Relaxed structures from a DFT study of CoCp adsorbed on Co(0001)

They can include metastable forms and reference structures, such as a clean host or a free molecule. Learned potentials proposed many of the starting structures, and made any amorphous part.

A slab (C5Co65H5, net moment 104.6 μB), relaxed in rev-vdW-DF2 with the first 32 atoms held:
75
Lattice="9.913 0 0 -4.9565 8.5849 0 0 0 22.5" pbc="T T F"
Co 0 1.431 6
Co 2.478 1.431 6
Co 4.957 1.431 6
Co 7.435 1.431 6
Co -1.239 3.577 6
Co 1.239 3.577 6
Co 3.717 3.577 6
Co 6.196 3.577 6
Co -2.478 5.723 6
Co 0 5.723 6
Co 2.478 5.723 6
Co 4.957 5.723 6
Co -3.717 7.87 6
Co -1.239 7.87 6
Co 1.239 7.87 6
Co 3.717 7.87 6
Co 1.239 0.715 8.001
Co 3.717 0.715 8.001
Co 6.196 0.715 8.001
Co 8.674 0.715 8.001
Co 0 2.862 8.001
Co 2.478 2.862 8.001
Co 4.957 2.862 8.001
Co 7.435 2.862 8.001
Co -1.239 5.008 8.001
Co 1.239 5.008 8.001
Co 3.717 5.008 8.001
Co 6.196 5.008 8.001
Co -2.478 7.154 8.001
Co 0 7.154 8.001
Co 2.478 7.154 8.001
Co 4.957 7.154 8.001
Co 2.486 1.437 10.028
Co 4.962 1.428 10.041
Co 7.439 1.438 10.029
Co -1.244 3.57 10.027
Co 1.256 3.57 10.025
Co -2.473 5.72 10.04
Co 0.005 5.717 10.035
Co 2.484 5.72 10.04
Co -3.719 7.86 10.027
Co -1.235 7.867 10.035
Co 1.248 7.868 10.036
Co 3.731 7.86 10.025
Co 0.005 1.428 10.074
Co 3.725 3.574 10.053
Co 6.2 3.574 10.055
Co 4.963 5.717 10.053
Co 1.304 0.676 11.999
Co 3.73 0.711 11.977
Co 6.191 0.711 11.978
Co 8.616 0.673 11.999
Co 0.007 2.939 11.994
Co 2.472 2.853 12.002
Co 4.961 2.855 11.991
Co 7.451 2.852 12.005
Co -1.238 5.015 11.977
Co 1.246 5.015 11.975
Co 3.718 5.007 11.989
Co 6.203 5.006 11.991
Co -2.468 7.146 11.976
Co 2.477 7.146 11.975
Co 0.005 7.151 11.981
Co 4.961 7.161 11.999
Co -0.007 1.449 13.697
C 9.379 0.359 15.421
C 0.877 0.588 15.405
C 8.724 1.63 15.432
H 7.65 1.794 15.423
C 1.094 2.001 15.408
H 2.06 2.499 15.375
C -0.183 2.645 15.422
H -0.356 3.718 15.409
H 3.931 7.974 15.403
H -3.307 8.408 15.378

A slab (C5Co65H5, net moment 104.6 μB), relaxed in rev-vdW-DF2 with the first 32 atoms held:
75
Lattice="9.913 0 0 -4.9565 8.5849 0 0 0 22.5" pbc="T T F"
Co 0 1.431 6
Co 2.478 1.431 6
Co 4.957 1.431 6
Co 7.435 1.431 6
Co -1.239 3.577 6
Co 1.239 3.577 6
Co 3.717 3.577 6
Co 6.196 3.577 6
Co -2.478 5.723 6
Co 0 5.723 6
Co 2.478 5.723 6
Co 4.957 5.723 6
Co -3.717 7.87 6
Co -1.239 7.87 6
Co 1.239 7.87 6
Co 3.717 7.87 6
Co 1.239 0.715 8.001
Co 3.717 0.715 8.001
Co 6.196 0.715 8.001
Co 8.674 0.715 8.001
Co 0 2.862 8.001
Co 2.478 2.862 8.001
Co 4.957 2.862 8.001
Co 7.435 2.862 8.001
Co -1.239 5.008 8.001
Co 1.239 5.008 8.001
Co 3.717 5.008 8.001
Co 6.196 5.008 8.001
Co -2.478 7.154 8.001
Co 0 7.154 8.001
Co 2.478 7.154 8.001
Co 4.957 7.154 8.001
Co -0.002 1.421 10.027
Co 2.482 1.428 10.035
Co 4.965 1.429 10.036
Co 7.449 1.421 10.025
Co 1.247 3.583 10.027
Co 3.723 3.574 10.041
Co 6.2 3.584 10.028
Co -2.483 5.716 10.027
Co 0.016 5.716 10.025
Co -3.712 7.866 10.04
Co -1.234 7.863 10.035
Co 1.245 7.866 10.04
Co -1.234 3.574 10.074
Co 2.486 5.72 10.053
Co 4.961 5.72 10.055
Co 3.723 7.864 10.053
Co 1.25 0.707 11.976
Co 3.722 0.713 11.981
Co 6.194 0.707 11.975
Co 8.678 0.723 12
Co 0.066 2.822 11.998
Co 7.376 2.819 11.998
Co 2.491 2.857 11.977
Co 4.952 2.857 11.978
Co 1.233 5 12.002
Co 3.721 5.002 11.991
Co 6.211 4.999 12.004
Co -1.233 5.083 11.996
Co -2.477 7.161 11.977
Co 0.007 7.16 11.975
Co 2.479 7.153 11.989
Co 4.964 7.153 11.991
Co -1.245 3.587 13.697
H 7.932 1.402 15.391
H 0.611 2.19 15.375
C 8.288 2.428 15.415
C -0.257 2.844 15.403
H 6.382 3.619 15.42
C 7.469 3.6 15.43
C -0.231 4.273 15.413
C -1.582 4.741 15.427
H 0.659 4.897 15.384
H -1.898 5.781 15.418

A slab (C5Co65H5, net moment 105.2 μB), relaxed in rev-vdW-DF2 with the first 32 atoms held:
75
Lattice="9.913 0 0 -4.9565 8.5849 0 0 0 22.5" pbc="T T F"
Co 0 1.431 6
Co 2.478 1.431 6
Co 4.957 1.431 6
Co 7.435 1.431 6
Co -1.239 3.577 6
Co 1.239 3.577 6
Co 3.717 3.577 6
Co 6.196 3.577 6
Co -2.478 5.723 6
Co 0 5.723 6
Co 2.478 5.723 6
Co 4.957 5.723 6
Co -3.717 7.87 6
Co -1.239 7.87 6
Co 1.239 7.87 6
Co 3.717 7.87 6
Co 1.239 0.715 8.001
Co 3.717 0.715 8.001
Co 6.196 0.715 8.001
Co 8.674 0.715 8.001
Co 0 2.862 8.001
Co 2.478 2.862 8.001
Co 4.957 2.862 8.001
Co 7.435 2.862 8.001
Co -1.239 5.008 8.001
Co 1.239 5.008 8.001
Co 3.717 5.008 8.001
Co 6.196 5.008 8.001
Co -2.478 7.154 8.001
Co 0 7.154 8.001
Co 2.478 7.154 8.001
Co 4.957 7.154 8.001
Co 0.004 1.424 10.045
Co 2.485 1.424 10.044
Co -1.223 3.577 10.012
Co 1.247 3.571 10.044
Co 3.719 3.576 10.02
Co -2.476 5.719 10.042
Co 0.006 5.72 10.041
Co 2.487 5.719 10.044
Co 4.966 5.721 10.044
Co -3.711 7.866 10.043
Co -1.234 7.869 10.042
Co 1.247 7.856 10.012
Co 3.726 7.869 10.045
Co 4.965 1.43 10.05
Co 7.44 1.428 10.051
Co 6.201 3.57 10.05
Co 1.242 0.714 11.983
Co 3.728 0.718 12.004
Co 6.193 0.651 11.999
Co 8.666 0.72 12.011
Co 0.013 2.861 11.98
Co 2.478 2.858 11.98
Co 4.919 2.883 12.015
Co 7.489 2.896 11.998
Co -1.23 5.011 11.976
Co 1.245 5.005 11.985
Co 3.72 5.009 11.98
Co 6.199 4.997 12.004
Co 0.002 7.145 11.976
Co 2.485 7.143 11.98
Co -2.472 7.151 11.982
Co 4.959 7.153 11.983
Co 6.246 2.119 13.735
H 3.948 1.882 15.443
H 5.293 4.226 15.441
C 5.987 0.935 15.473
H 8.234 0.98 15.458
C 7.291 1.522 15.478
C 5.029 1.997 15.467
C 7.14 2.942 15.471
C 5.74 3.235 15.466
H -1.967 3.671 15.457
H 0.809 8.457 15.461

A slab (C5Co65H5, net moment 105.5 μB), relaxed in rev-vdW-DF2 with the first 32 atoms held:
75
Lattice="9.913 0 0 -4.9565 8.5849 0 0 0 22.5" pbc="T T F"
Co 0 1.431 6
Co 2.478 1.431 6
Co 4.957 1.431 6
Co 7.435 1.431 6
Co -1.239 3.577 6
Co 1.239 3.577 6
Co 3.717 3.577 6
Co 6.196 3.577 6
Co -2.478 5.723 6
Co 0 5.723 6
Co 2.478 5.723 6
Co 4.957 5.723 6
Co -3.717 7.87 6
Co -1.239 7.87 6
Co 1.239 7.87 6
Co 3.717 7.87 6
Co 1.239 0.715 8.001
Co 3.717 0.715 8.001
Co 6.196 0.715 8.001
Co 8.674 0.715 8.001
Co 0 2.862 8.001
Co 2.478 2.862 8.001
Co 4.957 2.862 8.001
Co 7.435 2.862 8.001
Co -1.239 5.008 8.001
Co 1.239 5.008 8.001
Co 3.717 5.008 8.001
Co 6.196 5.008 8.001
Co -2.478 7.154 8.001
Co 0 7.154 8.001
Co 2.478 7.154 8.001
Co 4.957 7.154 8.001
Co 0.009 1.404 9.991
Co 4.961 1.437 10.04
Co 7.441 1.427 10.032
Co -1.241 3.582 10.036
Co 6.187 3.563 10.043
Co -2.464 5.716 10.037
Co -0.012 5.72 10.024
Co 2.521 5.718 10.002
Co -3.703 7.859 10.033
Co -1.235 7.87 10.03
Co 1.242 7.864 10.032
Co 3.724 7.868 10.029
Co 2.479 1.454 10.062
Co 1.259 3.564 10.057
Co 3.697 3.579 10.106
Co 4.956 5.706 10.05
Co 3.711 0.683 11.949
Co -0.055 2.781 11.935
Co 1.267 5.118 11.903
Co 1.232 0.692 11.964
Co 6.199 0.71 11.971
Co 8.667 0.705 11.969
Co 4.955 2.852 12.025
Co 7.435 2.859 11.983
Co 6.248 5.016 11.952
Co -2.465 7.141 11.982
Co -0.008 7.16 11.987
Co 2.487 7.185 11.963
Co 4.971 7.159 11.958
Co -1.203 4.979 12.078
Co 3.731 5.045 12.091
Co 2.438 2.844 12.184
Co 0.537 4.053 13.663
H 4.892 2.874 13.904
C 3.904 3.421 13.858
C 3.822 4.825 14.26
C 2.71 2.761 14.365
H 4.683 5.489 14.363
H 2.647 1.691 14.561
C 2.618 5.001 14.99
C 1.941 3.754 15.097
H 2.306 5.934 15.457
H 1.202 3.512 15.872

A slab (C5Co65H5, net moment 105.3 μB), relaxed in rev-vdW-DF2 with the first 32 atoms held:
75
Lattice="9.913 0 0 -4.9565 8.5849 0 0 0 22.5" pbc="T T F"
Co 0 1.431 6
Co 2.478 1.431 6
Co 4.957 1.431 6
Co 7.435 1.431 6
Co -1.239 3.577 6
Co 1.239 3.577 6
Co 3.717 3.577 6
Co 6.196 3.577 6
Co -2.478 5.723 6
Co 0 5.723 6
Co 2.478 5.723 6
Co 4.957 5.723 6
Co -3.717 7.87 6
Co -1.239 7.87 6
Co 1.239 7.87 6
Co 3.717 7.87 6
Co 1.239 0.715 8.001
Co 3.717 0.715 8.001
Co 6.196 0.715 8.001
Co 8.674 0.715 8.001
Co 0 2.862 8.001
Co 2.478 2.862 8.001
Co 4.957 2.862 8.001
Co 7.435 2.862 8.001
Co -1.239 5.008 8.001
Co 1.239 5.008 8.001
Co 3.717 5.008 8.001
Co 6.196 5.008 8.001
Co -2.478 7.154 8.001
Co 0 7.154 8.001
Co 2.478 7.154 8.001
Co 4.957 7.154 8.001
Co 2.484 1.424 10.044
Co 4.964 1.424 10.044
Co 1.255 3.577 10.013
Co 3.725 3.571 10.044
Co 6.196 3.577 10.017
Co -2.468 5.72 10.044
Co 0.002 5.719 10.043
Co 2.484 5.72 10.041
Co 4.965 5.72 10.044
Co -3.709 7.868 10.044
Co -1.232 7.865 10.043
Co 1.244 7.87 10.043
Co 3.725 7.857 10.014
Co 0.005 1.428 10.051
Co 7.444 1.429 10.051
Co -1.233 3.57 10.051
Co 1.234 0.718 12.008
Co 3.722 0.714 11.983
Co 6.208 0.717 12.005
Co 8.674 0.654 12.002
Co 0.054 2.892 12.002
Co 2.491 2.86 11.98
Co 4.955 2.859 11.98
Co 7.392 2.886 12.008
Co -1.235 4.996 12.005
Co 1.248 5.011 11.976
Co 3.723 5.005 11.985
Co 6.198 5.01 11.979
Co 2.481 7.145 11.976
Co 4.964 7.144 11.98
Co -2.474 7.151 11.983
Co 0.007 7.15 11.982
Co -1.214 2.132 13.735
H 6.969 0.607 15.441
H 6.683 3.3 15.423
H -0.754 4.399 15.436
H 9.613 0.044 15.485
C 9.173 1.037 15.489
C 7.775 1.335 15.468
C -0.026 2.276 15.487
H 1.055 2.391 15.482
C 7.624 2.757 15.452
C -0.982 3.337 15.465
